Relaxed surfaces of Zr2Sc3In3 (P63/mcm)

Miller indices refer to the conventional cell with roughly a = 8.6 Å, c = 5.8 Å. A slab's termination, or an adsorbate's site, needn't be the most stable one. Unless it was free, the lattice is the bulk crystal's, which may come from another functional.

A (0001) slab (12 In, 12 Sc and 8 Zr atoms), relaxed in r2SCAN:
32
Lattice="8.5408 0 0 -4.2704 7.3966 0 0 0 27.0461" pbc="T T F"
Zr 0 4.931 7.82
In 3.352 0.049 8.957
In 6.823 2.878 8.957
In 2.637 4.47 8.957
Sc 1.04 1.842 9.264
Sc -3.195 5.575 9.264
Sc 2.155 7.376 9.264
Zr 4.27 2.466 10.391
Zr 0 4.931 10.513
Sc 2.039 0.001 12.011
In 5.168 0.04 12.046
Sc 7.52 1.765 12.011
In 1.721 2.901 12.046
In 5.922 4.455 12.046
Sc 3.252 5.63 12.011
Zr 0 4.931 13.471
Zr 4.27 2.466 13.575
Sc 1.018 1.766 15.035
In -1.652 2.941 15
In 2.549 4.495 15
Sc -3.25 5.631 15.035
In -0.897 7.357 15
Sc 2.231 7.395 15.035
Zr 4.27 2.466 16.533
Zr 0 4.931 16.655
Sc 2.115 0.02 17.782
Sc 7.465 1.822 17.782
Sc 3.23 5.554 17.782
In 1.634 2.927 18.089
In -2.552 4.518 18.089
In 0.919 7.348 18.089
Zr 4.27 2.466 19.226

A (11-20) slab (18 In, 18 Sc and 12 Zr atoms), relaxed in r2SCAN with the first 19 atoms held:
48
Lattice="6.023 0 0 0 14.7931 0 0 0 27.6921" pbc="T T F"
In 1.506 0 11.651
Sc 4.517 5.639 11.77
Sc 4.517 9.154 11.77
In 1.506 4.474 12.443
In 1.506 10.319 12.443
Sc 1.506 7.397 12.785
Sc 4.517 0 12.997
In 4.517 2.923 13.339
In 4.517 11.87 13.339
Sc 1.506 1.758 14.011
Sc 1.506 13.036 14.011
In 4.517 7.397 14.13
Zr 0 4.931 15.026
Zr 3.012 4.931 15.026
Zr 0 9.862 15.026
Zr 3.012 9.862 15.026
In 1.506 7.397 15.922
Sc 4.517 1.758 16.041
Sc 4.517 13.036 16.041
Sc 4.517 1.943 7.735
Sc 4.517 12.851 7.735
In 1.506 2.804 8.042
In 1.506 11.989 8.042
Sc 1.506 0 8.679
In 4.517 4.546 9.001
Sc 4.517 7.397 9.027
In 4.517 10.247 9.001
In 4.517 0 9.837
Sc 1.506 5.601 9.76
Sc 1.506 9.192 9.76
Zr 0.007 2.499 10.721
Zr 3.004 2.499 10.721
Zr 0.007 12.294 10.721
Zr 3.004 12.294 10.721
In 1.506 2.847 16.584
In 1.506 11.946 16.584
Sc 4.517 7.397 17.03
Sc 1.506 0 17.082
In 4.517 4.581 17.775
In 4.517 10.212 17.775
Sc 1.506 5.361 18.072
Sc 1.506 9.432 18.072
In 4.517 0 18.45
Zr 0.112 2.42 19.127
Zr 2.899 2.42 19.127
Zr 0.112 12.373 19.127
Zr 2.899 12.373 19.127
In 1.506 0 20.332
